Relaxed structures from a DFT study of Zr on Si's site at the triple Shockley stacking fault (5,3) on (0001) in SiC (P63mc); 4H polytype

They can include metastable forms, forms that only their symmetry keeps from distorting, and reference structures, such as a clean host or a free molecule. Many lattices were held, and may come from another functional. Learned potentials proposed many of the starting structures, and made any amorphous part.

A periodic cell with the fault and a point defect at one site (144 C, 143 Si and 1 Zr atoms), relaxed in r2SCAN:
288
Lattice="9.2277 -5.3276 0 0 10.6552 0 -1.538 -0.8879 30.1988" pbc="T T T"
Si 4.614 -2.664 0.009
Si 7.69 -2.664 0.009
Si 0 -0.001 0.009
Si 3.076 0 0.009
Si 6.152 0 0.009
Si 1.538 2.663 0.009
Si 4.614 2.663 0.009
Si 7.69 2.663 0.009
Si 0 5.327 0.009
Si 3.076 5.327 0.009
Si 6.152 5.327 0.009
Si 1.538 7.991 0.009
C 4.614 -2.664 1.899
C 7.69 -2.664 1.899
C 0 0 1.899
C 3.076 0 1.899
C 6.152 0 1.899
C 1.538 2.663 1.899
C 4.614 2.664 1.899
C 7.69 2.664 1.899
C 0 5.328 1.899
C 3.076 5.327 1.899
C 6.152 5.327 1.899
C 1.538 7.991 1.9
Si 6.152 -3.552 2.523
Si 1.538 -0.888 2.522
Si 4.614 -0.888 2.522
Si 7.69 -0.888 2.522
Si 0 1.775 2.522
Si 3.076 1.776 2.522
Si 6.152 1.775 2.522
Si 1.538 4.44 2.522
Si 4.614 4.44 2.522
Si 7.69 4.439 2.522
Si 0 7.103 2.523
Si 3.076 7.103 2.523
C 6.152 -3.552 4.407
C 1.538 -0.888 4.406
C 4.614 -0.888 4.406
C 7.69 -0.888 4.407
C 0 1.775 4.406
C 3.076 1.776 4.406
C 6.152 1.775 4.406
C 1.538 4.44 4.406
C 4.614 4.44 4.406
C 7.69 4.439 4.407
C 0 7.103 4.407
C 3.076 7.103 4.407
Si 7.69 -4.44 5.037
Si 3.076 -1.775 5.036
Si 6.152 -1.776 5.037
Si 1.538 0.888 5.037
Si 4.614 0.888 5.037
Si 7.69 0.888 5.037
Si 0.001 3.551 5.036
Si 3.076 3.551 5.036
Si 6.151 3.551 5.036
Si 1.538 6.215 5.037
Si 4.614 6.215 5.037
Si 0 8.879 5.037
C 7.689 -4.441 6.928
C 3.076 -1.774 6.925
C 6.152 -1.777 6.928
C 1.538 0.888 6.927
C 4.613 0.888 6.927
C 7.69 0.887 6.928
C 0.001 3.55 6.924
C 3.076 3.551 6.927
C 6.15 3.55 6.924
C 1.538 6.216 6.928
C 4.614 6.216 6.928
C -0.001 8.879 6.928
Si 7.693 -0.89 7.548
Si 7.686 4.437 7.548
Si 3.076 7.107 7.548
Si 6.152 -3.552 7.553
Si 1.538 -0.888 7.55
Si 4.613 -0.888 7.55
Si 0 1.776 7.55
Si 3.076 1.776 7.551
Si 6.151 1.775 7.55
Si 1.538 4.439 7.55
Si 4.613 4.439 7.55
Si 0 7.103 7.553
C 6.152 -3.552 9.441
C 1.537 -0.887 9.435
C 4.615 -0.887 9.435
C 7.697 -0.893 9.43
C 0 1.774 9.435
C 3.076 1.776 9.438
C 6.151 1.774 9.435
C 1.54 4.44 9.435
C 4.612 4.44 9.435
C 7.682 4.434 9.431
C 0 7.103 9.441
C 3.076 7.112 9.431
Si 4.615 -2.66 10.065
Si 7.693 -2.666 10.065
Si -0.01 -0.006 10.05
Si 3.076 0 10.062
Si 6.162 -0.006 10.05
Si 1.538 2.664 10.063
Si 4.614 2.664 10.062
Si 7.687 2.661 10.065
Si 0.003 5.326 10.065
Si 3.076 5.339 10.05
Si 6.149 5.326 10.065
Si 1.538 7.994 10.065
C -0.022 -0.013 11.924
C 6.175 -0.013 11.924
C 3.077 5.354 11.924
C 4.616 -2.657 11.954
C 7.695 -2.669 11.954
C 3.076 0.002 11.953
C 1.54 2.663 11.953
C 4.613 2.663 11.953
C 7.685 2.659 11.954
C 0.008 5.326 11.954
C 6.145 5.326 11.954
C 1.537 7.998 11.954
Si 1.507 0.87 12.55
Si 4.646 0.87 12.549
Si 3.076 3.588 12.549
Si 7.683 -4.446 12.58
Si 3.076 -1.773 12.584
Si 6.161 -1.78 12.58
Si 7.698 0.882 12.58
Si 0.004 3.55 12.583
Si 6.149 3.55 12.584
Si 1.54 6.225 12.58
Si 4.613 6.226 12.58
Si -0.008 8.875 12.58
C 1.362 0.786 14.398
C 4.791 0.787 14.398
C 3.077 3.756 14.397
C 7.658 -4.45 14.473
C 3.077 -1.768 14.475
C 6.177 -1.799 14.473
C 7.723 0.878 14.473
C 0.007 3.548 14.475
C 6.146 3.548 14.475
C 1.531 6.249 14.473
C 4.623 6.249 14.473
C -0.024 8.856 14.473
Si 6.153 -3.551 15.103
Si 1.507 -0.92 15.096
Si 4.647 -0.92 15.096
Si 7.698 -0.892 15.103
Si -0.044 1.764 15.096
Zr 3.076 1.776 15.111
Si 6.197 1.765 15.096
Si 7.684 4.436 15.104
Si 1.527 4.484 15.096
Si 4.627 4.484 15.096
Si 0.001 7.103 15.103
Si 3.077 7.112 15.103
C 6.153 -3.551 16.994
C 1.539 -0.887 16.994
C 4.615 -0.887 16.994
C 7.691 -0.888 16.994
C 0.002 1.775 16.994
C 6.152 1.776 16.994
C 1.54 4.44 16.994
C 4.614 4.44 16.994
C 7.69 4.44 16.994
C 0.001 7.104 16.994
C 3.077 7.105 16.994
C 3.077 1.776 17.223
Si 4.616 -2.665 17.629
Si 7.689 -2.664 17.629
Si 0.001 0 17.63
Si 6.153 0 17.63
Si 7.693 2.664 17.629
Si 0 5.33 17.629
Si 3.077 5.329 17.63
Si 6.154 5.33 17.629
Si 1.538 7.99 17.629
Si 3.077 -0.019 17.675
Si 1.522 2.674 17.675
Si 4.631 2.674 17.675
C 4.615 -2.666 19.523
C 7.688 -2.663 19.523
C 0.003 0.001 19.525
C 6.15 0.001 19.525
C 7.693 2.665 19.523
C -0.001 5.329 19.523
C 3.077 5.325 19.525
C 6.154 5.33 19.523
C 1.538 7.989 19.523
C 3.076 -0.021 19.557
C 1.52 2.674 19.557
C 4.633 2.675 19.557
Si 6.152 -3.551 20.148
Si 7.69 -0.887 20.148
Si 3.077 1.776 20.148
Si 7.691 4.44 20.148
Si 0.001 7.104 20.148
Si 3.077 7.103 20.148
Si 1.535 -0.895 20.161
Si 4.618 -0.895 20.161
Si -0.007 1.776 20.161
Si 6.16 1.777 20.161
Si 1.534 4.446 20.161
Si 4.619 4.446 20.161
C 6.152 -3.552 22.036
C 1.534 -0.891 22.044
C 4.618 -0.891 22.043
C 7.691 -0.889 22.036
C -0.004 1.773 22.043
C 3.076 1.775 22.038
C 6.156 1.773 22.043
C 1.538 4.444 22.043
C 4.614 4.444 22.043
C 7.689 4.439 22.036
C 0 7.103 22.036
C 3.076 7.104 22.036
Si 7.688 -4.442 22.665
Si 3.076 -1.777 22.665
Si 6.154 -1.777 22.665
Si 1.537 0.887 22.664
Si 4.614 0.887 22.664
Si 7.692 0.886 22.665
Si 0 3.551 22.665
Si 3.076 3.552 22.664
Si 6.152 3.551 22.665
Si 1.538 6.218 22.665
Si 4.614 6.218 22.665
Si -0.003 8.878 22.665
C 7.688 -4.441 24.55
C 3.076 -1.777 24.55
C 6.153 -1.777 24.55
C 1.538 0.887 24.549
C 4.614 0.887 24.549
C 7.691 0.887 24.549
C 0 3.551 24.549
C 3.076 3.552 24.549
C 6.152 3.551 24.549
C 1.538 6.217 24.55
C 4.614 6.217 24.55
C -0.002 8.878 24.55
Si 4.614 -2.664 25.18
Si 7.69 -2.665 25.18
Si -0.001 -0.001 25.179
Si 3.076 0 25.179
Si 6.153 -0.001 25.179
Si 1.538 2.663 25.179
Si 4.614 2.663 25.179
Si 7.689 2.663 25.18
Si 0.001 5.327 25.18
Si 3.076 5.328 25.179
Si 6.151 5.327 25.18
Si 1.538 7.992 25.18
C 4.614 -2.664 27.07
C 7.69 -2.664 27.07
C 0 -0.001 27.07
C 3.076 -0.001 27.07
C 6.152 -0.001 27.07
C 1.538 2.663 27.07
C 4.614 2.663 27.07
C 7.689 2.663 27.07
C 0 5.327 27.07
C 3.076 5.327 27.07
C 6.151 5.327 27.07
C 1.538 7.991 27.07
Si 7.69 -4.44 27.693
Si 3.076 -1.776 27.693
Si 6.152 -1.776 27.693
Si 1.538 0.887 27.693
Si 4.614 0.887 27.693
Si 7.69 0.887 27.693
Si 0 3.551 27.693
Si 3.076 3.551 27.693
Si 6.152 3.551 27.693
Si 1.538 6.215 27.693
Si 4.614 6.215 27.693
Si 0 8.879 27.693
C 7.69 -4.44 29.577
C 3.076 -1.776 29.577
C 6.152 -1.776 29.577
C 1.538 0.887 29.577
C 4.614 0.887 29.577
C 7.69 0.887 29.578
C 0 3.551 29.577
C 3.076 3.551 29.577
C 6.152 3.551 29.577
C 1.538 6.215 29.578
C 4.614 6.215 29.578
C 0 8.879 29.578

A periodic cell with the fault and a point defect at one site (144 C, 143 Si and 1 Zr atoms), relaxed in r2SCAN:
288
Lattice="9.2277 -5.3276 0 0 10.6552 0 -1.538 -0.8879 30.1988" pbc="T T T"
Si 4.614 -2.665 0.013
Si 7.69 -2.665 0.012
Si 0 -0.001 0.012
Si 3.076 -0.001 0.012
Si 6.152 -0.001 0.013
Si 1.538 2.663 0.012
Si 4.614 2.663 0.012
Si 7.69 2.663 0.012
Si 0 5.327 0.012
Si 3.076 5.327 0.013
Si 6.152 5.327 0.013
Si 1.538 7.99 0.012
C 4.614 -2.664 1.903
C 7.69 -2.664 1.902
C 0 -0.001 1.903
C 3.076 -0.001 1.902
C 6.152 -0.001 1.903
C 1.538 2.663 1.902
C 4.614 2.663 1.903
C 7.69 2.663 1.903
C 0.001 5.327 1.903
C 3.076 5.327 1.903
C 6.152 5.327 1.903
C 1.538 7.991 1.902
Si 6.152 -3.552 2.526
Si 1.539 -0.889 2.525
Si 4.614 -0.889 2.526
Si 7.69 -0.889 2.526
Si 0 1.775 2.526
Si 3.076 1.775 2.526
Si 6.152 1.775 2.526
Si 1.538 4.439 2.526
Si 4.614 4.439 2.526
Si 7.69 4.439 2.526
Si 0 7.103 2.526
Si 3.076 7.103 2.526
C 6.152 -3.553 4.41
C 1.538 -0.889 4.41
C 4.614 -0.889 4.41
C 7.69 -0.889 4.41
C 0 1.775 4.41
C 3.076 1.775 4.41
C 6.152 1.775 4.41
C 1.538 4.439 4.41
C 4.614 4.439 4.41
C 7.69 4.439 4.41
C 0 7.103 4.41
C 3.076 7.103 4.41
Si 7.69 -4.441 5.04
Si 3.076 -1.777 5.041
Si 6.152 -1.777 5.04
Si 1.538 0.887 5.04
Si 4.614 0.887 5.04
Si 7.69 0.887 5.04
Si 0 3.551 5.041
Si 3.076 3.551 5.04
Si 6.152 3.551 5.041
Si 1.538 6.215 5.04
Si 4.614 6.215 5.04
Si 0 8.879 5.04
C 7.69 -4.441 6.93
C 3.076 -1.777 6.932
C 6.152 -1.777 6.931
C 1.537 0.886 6.93
C 4.614 0.887 6.931
C 7.689 0.887 6.931
C 0 3.551 6.931
C 3.075 3.551 6.931
C 6.151 3.55 6.931
C 1.538 6.215 6.931
C 4.614 6.214 6.931
C 0 8.879 6.93
Si 6.152 -3.553 7.553
Si 1.538 -0.889 7.554
Si 4.614 -0.889 7.555
Si 7.689 -0.889 7.555
Si 0 1.775 7.554
Si 3.075 1.774 7.553
Si 6.151 1.774 7.555
Si 1.538 4.439 7.555
Si 4.613 4.438 7.555
Si 7.69 4.439 7.554
Si 0 7.103 7.553
Si 3.076 7.102 7.555
C 6.154 -3.554 9.436
C 1.538 -0.889 9.439
C 4.615 -0.889 9.44
C 7.69 -0.888 9.44
C 0 1.775 9.439
C 3.074 1.774 9.436
C 6.151 1.774 9.44
C 1.538 4.44 9.44
C 4.613 4.438 9.44
C 7.69 4.439 9.439
C 0 7.105 9.436
C 3.077 7.102 9.44
Si 4.618 -2.667 10.063
Si 7.69 -2.665 10.064
Si 0 -0.001 10.066
Si 3.076 -0.001 10.064
Si 6.152 -0.001 10.068
Si 1.538 2.663 10.064
Si 4.61 2.661 10.063
Si 7.69 2.663 10.064
Si 0 5.331 10.063
Si 3.076 5.327 10.068
Si 6.152 5.327 10.064
Si 1.538 7.991 10.064
C 4.623 -2.669 11.945
C 4.606 2.658 11.946
C 0.001 5.336 11.945
C 7.692 -2.664 11.95
C 0.001 -0.001 11.953
C 3.076 -0.002 11.95
C 6.152 -0.001 11.956
C 1.537 2.664 11.95
C 7.689 2.664 11.95
C 3.076 5.327 11.956
C 6.153 5.325 11.95
C 1.54 7.992 11.95
Si 7.69 -4.44 12.577
Si 3.087 -1.782 12.565
Si 6.156 -1.778 12.58
Si 1.539 0.887 12.578
Si 4.612 0.885 12.58
Si 7.69 0.891 12.58
Si 3.073 3.55 12.58
Si 6.142 3.545 12.565
Si 0.001 3.563 12.565
Si 1.539 6.219 12.58
Si 4.617 6.213 12.58
Si 0.001 8.879 12.578
C 3.1 -1.79 14.438
C 6.13 3.538 14.438
C 0.001 3.578 14.438
C 7.692 -4.441 14.469
C 6.16 -1.779 14.469
C 1.538 0.887 14.469
C 4.609 0.882 14.47
C 7.689 0.895 14.469
C 3.07 3.549 14.47
C 1.541 6.223 14.469
C 4.621 6.21 14.469
C 0.001 8.881 14.469
Si 6.156 -3.554 15.1
Si 1.572 -0.907 15.064
Si 4.623 -0.894 15.094
Si 7.692 -0.878 15.094
Si 0.001 1.813 15.064
Si 3.074 1.774 15.1
Si 6.144 1.771 15.094
Si 1.538 4.45 15.094
Si 4.607 4.433 15.094
Si 7.659 4.421 15.064
Si 0.001 7.107 15.1
Si 3.086 7.099 15.094
C 1.718 -0.991 16.912
C 0.002 1.982 16.912
C 7.512 4.336 16.912
C 6.162 -3.557 16.991
C 4.65 -0.899 16.985
C 7.684 -0.853 16.985
C 3.069 1.771 16.991
C 6.127 1.751 16.985
C 4.581 4.428 16.985
C 1.547 4.475 16.985
C 0.002 7.113 16.991
C 3.104 7.079 16.985
Si 4.624 -2.669 17.62
Si 7.683 -2.617 17.614
Zr 0.001 0 17.624
Si 3.122 -0.017 17.614
Si 6.153 0 17.621
Si 7.654 2.633 17.614
Si 1.547 2.711 17.614
Si 4.606 2.658 17.62
Si 0.001 5.338 17.62
Si 3.077 5.328 17.621
Si 6.108 5.311 17.614
Si 1.576 7.96 17.614
C 4.617 -2.665 19.516
C 7.694 -2.661 19.517
C 3.078 -0.005 19.517
C 6.153 0 19.518
C 1.536 2.667 19.517
C 4.613 2.662 19.516
C 7.686 2.664 19.517
C 0.001 5.33 19.516
C 3.077 5.327 19.518
C 6.152 5.323 19.517
C 1.544 7.992 19.517
C 0.001 -0.001 19.728
Si 6.154 -3.553 20.141
Si 4.618 -0.891 20.146
Si 7.692 -0.884 20.146
Si 3.075 1.774 20.141
Si 6.149 1.774 20.146
Si 1.538 4.443 20.146
Si 4.612 4.436 20.146
Si 0.001 7.105 20.141
Si 3.081 7.102 20.146
Si 1.557 -0.899 20.192
Si 0.001 1.797 20.192
Si 7.672 4.429 20.192
C 6.154 -3.554 22.031
C 4.617 -0.892 22.035
C 7.691 -0.886 22.035
C 3.074 1.774 22.031
C 6.148 1.774 22.035
C 1.537 4.442 22.035
C 4.612 4.436 22.035
C 0 7.105 22.031
C 3.08 7.102 22.035
C 1.555 -0.899 22.069
C 0 1.794 22.069
C 7.673 4.429 22.069
Si 7.688 -4.44 22.672
Si 3.087 -1.783 22.677
Si 6.155 -1.777 22.66
Si 1.54 0.888 22.672
Si 4.612 0.885 22.66
Si 7.689 0.89 22.66
Si 6.141 3.545 22.677
Si 0 3.563 22.677
Si 3.073 3.55 22.66
Si 1.539 6.217 22.66
Si 4.616 6.212 22.66
Si 0 8.876 22.672
C 6.153 -1.777 24.547
C 4.613 0.886 24.547
C 7.69 0.889 24.547
C 3.074 3.55 24.547
C 1.538 6.216 24.547
C 4.615 6.214 24.547
C 7.689 -4.44 24.556
C 3.082 -1.78 24.559
C 1.539 0.888 24.556
C 6.145 3.547 24.559
C 0 3.558 24.559
C 0 8.877 24.556
Si 4.618 -2.667 25.183
Si 7.69 -2.663 25.183
Si 0 -0.001 25.183
Si 3.077 -0.002 25.183
Si 6.152 -0.001 25.178
Si 1.537 2.665 25.183
Si 4.61 2.66 25.184
Si 7.688 2.662 25.183
Si 0 5.331 25.183
Si 3.076 5.327 25.178
Si 6.151 5.325 25.183
Si 1.54 7.99 25.183
C 4.616 -2.666 27.074
C 7.69 -2.664 27.074
C 0 -0.001 27.073
C 3.077 -0.001 27.073
C 6.152 -0.001 27.07
C 1.538 2.664 27.073
C 4.612 2.662 27.074
C 7.689 2.663 27.073
C 0 5.329 27.074
C 3.076 5.327 27.07
C 6.152 5.326 27.073
C 1.539 7.99 27.074
Si 7.69 -4.44 27.696
Si 3.077 -1.777 27.696
Si 6.153 -1.776 27.696
Si 1.538 0.887 27.696
Si 4.614 0.886 27.696
Si 7.689 0.887 27.696
Si 0 3.552 27.696
Si 3.075 3.551 27.696
Si 6.151 3.55 27.696
Si 1.539 6.215 27.696
Si 4.614 6.214 27.696
Si 0 8.878 27.696
C 7.69 -4.44 29.581
C 3.077 -1.777 29.58
C 6.152 -1.776 29.581
C 1.538 0.887 29.58
C 4.614 0.887 29.581
C 7.69 0.887 29.581
C 0 3.551 29.58
C 3.076 3.551 29.581
C 6.152 3.551 29.581
C 1.539 6.215 29.581
C 4.614 6.215 29.581
C 0 8.878 29.58

A periodic cell with the fault and a point defect at one site (144 C, 143 Si and 1 Zr atoms), relaxed in r2SCAN:
288
Lattice="9.2277 -5.3276 0 0 10.6552 0 -1.538 -0.8879 30.1988" pbc="T T T"
Si 4.614 -2.664 0.005
Si 7.69 -2.664 0.005
Si 0 0 0.005
Si 3.076 0 0.005
Si 6.152 0 0.005
Si 1.538 2.664 0.005
Si 4.614 2.664 0.005
Si 7.69 2.664 0.005
Si 0 5.328 0.005
Si 3.076 5.328 0.005
Si 6.152 5.327 0.005
Si 1.538 7.992 0.005
C 4.614 -2.664 1.895
C 7.69 -2.664 1.896
C 0 0 1.896
C 3.076 0 1.896
C 6.152 0 1.895
C 1.538 2.664 1.896
C 4.614 2.664 1.896
C 7.69 2.664 1.895
C 0 5.328 1.895
C 3.076 5.328 1.895
C 6.152 5.327 1.895
C 1.538 7.992 1.896
Si 6.152 -3.552 2.518
Si 1.538 -0.888 2.519
Si 4.614 -0.888 2.518
Si 7.69 -0.888 2.518
Si 0 1.776 2.519
Si 3.076 1.776 2.519
Si 6.152 1.775 2.518
Si 1.538 4.44 2.518
Si 4.613 4.44 2.518
Si 7.689 4.439 2.518
Si 0 7.104 2.518
Si 3.077 7.104 2.518
C 6.151 -3.554 4.402
C 1.537 -0.888 4.403
C 4.614 -0.889 4.403
C 7.69 -0.888 4.402
C 0 1.775 4.403
C 3.075 1.775 4.403
C 6.151 1.774 4.402
C 1.537 4.44 4.403
C 4.612 4.44 4.402
C 7.688 4.438 4.403
C -0.002 7.104 4.402
C 3.076 7.104 4.402
Si 7.689 -4.441 5.033
Si 3.075 -1.777 5.033
Si 6.155 -1.779 5.03
Si 1.537 0.887 5.034
Si 4.613 0.887 5.033
Si 7.689 0.887 5.034
Si 6.148 3.549 5.03
Si -0.001 3.551 5.033
Si 3.075 3.551 5.032
Si 1.537 6.219 5.03
Si 4.613 6.215 5.034
Si -0.001 8.879 5.033
C 7.689 -4.443 6.923
C 3.076 -1.776 6.923
C 6.159 -1.781 6.918
C 1.537 0.887 6.925
C 4.613 0.885 6.923
C 7.689 0.887 6.927
C 6.143 3.546 6.918
C 0 3.551 6.923
C 3.073 3.551 6.923
C 1.537 6.224 6.918
C 4.613 6.214 6.927
C -0.003 8.88 6.923
Si 1.537 -0.889 7.548
Si 4.623 -0.895 7.536
Si 7.692 -0.89 7.55
Si -0.001 1.775 7.548
Si 3.075 1.775 7.548
Si 6.148 1.773 7.55
Si 4.61 4.437 7.55
Si 7.678 4.432 7.536
Si 1.537 4.451 7.536
Si 6.153 -3.555 7.55
Si -0.002 7.106 7.55
Si 3.075 7.106 7.55
C 6.156 -3.558 9.439
C 1.537 -0.888 9.438
C 4.636 -0.902 9.409
C 7.695 -0.89 9.438
C 0 1.774 9.438
C 3.073 1.774 9.438
C 6.146 1.77 9.438
C 4.606 4.437 9.438
C 7.666 4.425 9.409
C 1.537 4.465 9.409
C -0.003 7.109 9.439
C 3.077 7.109 9.439
Si -0.033 -0.02 10.035
Si 3.107 -0.019 10.035
Si 1.537 2.7 10.035
Si 4.622 -2.669 10.065
Si 7.692 -2.666 10.068
Si 6.159 -0.006 10.065
Si 4.61 2.661 10.068
Si 7.68 2.659 10.065
Si 0 5.336 10.065
Si 3.074 5.336 10.065
Si 6.143 5.321 10.065
Si 1.537 7.994 10.068
C -0.178 -0.103 11.883
C 3.252 -0.103 11.883
C 1.537 2.867 11.883
C 4.638 -2.688 11.958
C 7.695 -2.668 11.959
C 6.184 -0.011 11.958
C 7.665 2.64 11.958
C 4.607 2.659 11.959
C 6.119 5.317 11.958
C -0.009 5.36 11.958
C 3.083 5.36 11.958
C 1.537 7.998 11.959
Si 7.645 -4.452 12.582
Si 3.107 -1.81 12.582
Si 6.158 -1.781 12.588
Zr 1.537 0.887 12.594
Si 4.658 0.876 12.582
Si 7.689 0.887 12.589
Si 6.144 3.547 12.588
Si -0.013 3.595 12.582
Si 3.088 3.595 12.581
Si 1.537 6.223 12.588
Si 4.613 6.215 12.59
Si -0.032 8.846 12.582
C 7.69 -4.44 14.48
C 3.075 -1.776 14.48
C 6.152 -1.777 14.479
C 4.613 0.888 14.48
C 7.69 0.887 14.482
C 0 3.551 14.48
C 3.076 3.551 14.48
C 6.151 3.551 14.479
C 1.538 6.216 14.479
C 4.614 6.215 14.482
C 0.001 8.879 14.48
C 1.538 0.888 14.706
Si 6.15 -3.551 15.111
Si 4.614 -0.888 15.109
Si 7.688 -0.888 15.111
Si 6.154 1.777 15.111
Si 1.538 4.439 15.109
Si 4.616 4.44 15.111
Si 7.69 4.439 15.109
Si 0 7.101 15.111
Si 3.076 7.101 15.111
Si 1.538 -0.906 15.156
Si -0.015 1.784 15.156
Si 3.091 1.784 15.156
C 6.151 -3.55 17
C 1.539 -0.908 17.034
C 4.613 -0.887 16.998
C 7.688 -0.888 17
C -0.017 1.786 17.033
C 3.095 1.786 17.033
C 6.154 1.778 17
C 1.539 4.438 16.998
C 4.617 4.44 17
C 7.692 4.44 16.998
C 0.002 7.101 16.999
C 3.075 7.101 17
Si 4.612 -2.664 17.631
Si 7.68 -2.658 17.647
Si -0.001 -0.001 17.641
Si 3.078 -0.001 17.641
Si 6.152 0.002 17.631
Si 1.539 2.666 17.641
Si 4.625 2.67 17.647
Si 7.693 2.663 17.631
Si -0.001 5.326 17.631
Si 3.078 5.326 17.631
Si 6.154 5.33 17.631
Si 1.538 7.98 17.647
C 4.613 -2.663 19.524
C 7.684 -2.66 19.534
C 0 0 19.53
C 3.077 0 19.53
C 6.152 0.002 19.524
C 1.539 2.665 19.53
C 4.621 2.668 19.534
C 7.692 2.664 19.524
C 0 5.326 19.524
C 3.078 5.326 19.524
C 6.154 5.33 19.524
C 1.539 7.985 19.534
Si 4.615 -0.888 20.15
Si 1.539 4.44 20.15
Si 7.69 4.44 20.15
Si 6.15 -3.551 20.152
Si 1.539 -0.89 20.151
Si 7.689 -0.886 20.152
Si -0.001 1.777 20.152
Si 3.079 1.777 20.151
Si 6.155 1.777 20.152
Si 4.617 4.442 20.152
Si 0 7.101 20.152
Si 3.077 7.101 20.152
C 6.151 -3.552 22.037
C 1.538 -0.889 22.036
C 4.615 -0.888 22.035
C 7.69 -0.887 22.037
C 0 1.776 22.037
C 3.077 1.776 22.036
C 6.153 1.775 22.036
C 1.538 4.44 22.035
C 4.614 4.441 22.037
C 7.689 4.439 22.035
C -0.001 7.102 22.037
C 3.077 7.102 22.037
Si 7.689 -4.44 22.661
Si 3.076 -1.776 22.661
Si 6.152 -1.776 22.661
Si 1.538 0.888 22.661
Si 4.615 0.888 22.66
Si 7.69 0.888 22.663
Si 0 3.552 22.661
Si 3.076 3.552 22.661
Si 6.152 3.552 22.661
Si 1.538 6.215 22.661
Si 4.614 6.215 22.663
Si 0 8.879 22.661
C 7.69 -4.44 24.546
C 3.076 -1.776 24.546
C 6.152 -1.776 24.546
C 1.538 0.888 24.546
C 4.614 0.888 24.545
C 7.69 0.888 24.547
C 0 3.552 24.546
C 3.076 3.552 24.546
C 6.152 3.552 24.546
C 1.538 6.216 24.546
C 4.614 6.216 24.547
C 0 8.879 24.546
Si 4.614 -2.664 25.176
Si 7.69 -2.664 25.176
Si 0 0 25.175
Si 3.076 0 25.175
Si 6.152 0 25.176
Si 1.538 2.664 25.175
Si 4.614 2.664 25.175
Si 7.69 2.664 25.176
Si 0 5.328 25.176
Si 3.076 5.328 25.176
Si 6.152 5.328 25.176
Si 1.538 7.992 25.175
C 4.614 -2.664 27.066
C 7.69 -2.664 27.066
C 0 0 27.066
C 3.076 0 27.066
C 6.152 0 27.066
C 1.538 2.664 27.066
C 4.614 2.664 27.066
C 7.69 2.664 27.067
C 0 5.328 27.066
C 3.076 5.328 27.066
C 6.152 5.328 27.067
C 1.538 7.992 27.066
Si 7.69 -4.439 27.689
Si 3.076 -1.776 27.689
Si 6.152 -1.776 27.689
Si 1.538 0.888 27.689
Si 4.614 0.888 27.689
Si 7.69 0.888 27.689
Si 0 3.552 27.689
Si 3.076 3.552 27.689
Si 6.152 3.552 27.689
Si 1.538 6.216 27.689
Si 4.614 6.216 27.69
Si 0 8.88 27.689
C 7.69 -4.44 29.574
C 3.076 -1.776 29.574
C 6.152 -1.776 29.574
C 1.538 0.888 29.574
C 4.614 0.888 29.573
C 7.69 0.888 29.574
C 0 3.552 29.573
C 3.076 3.552 29.574
C 6.152 3.552 29.574
C 1.538 6.216 29.574
C 4.614 6.216 29.574
C 0 8.88 29.574
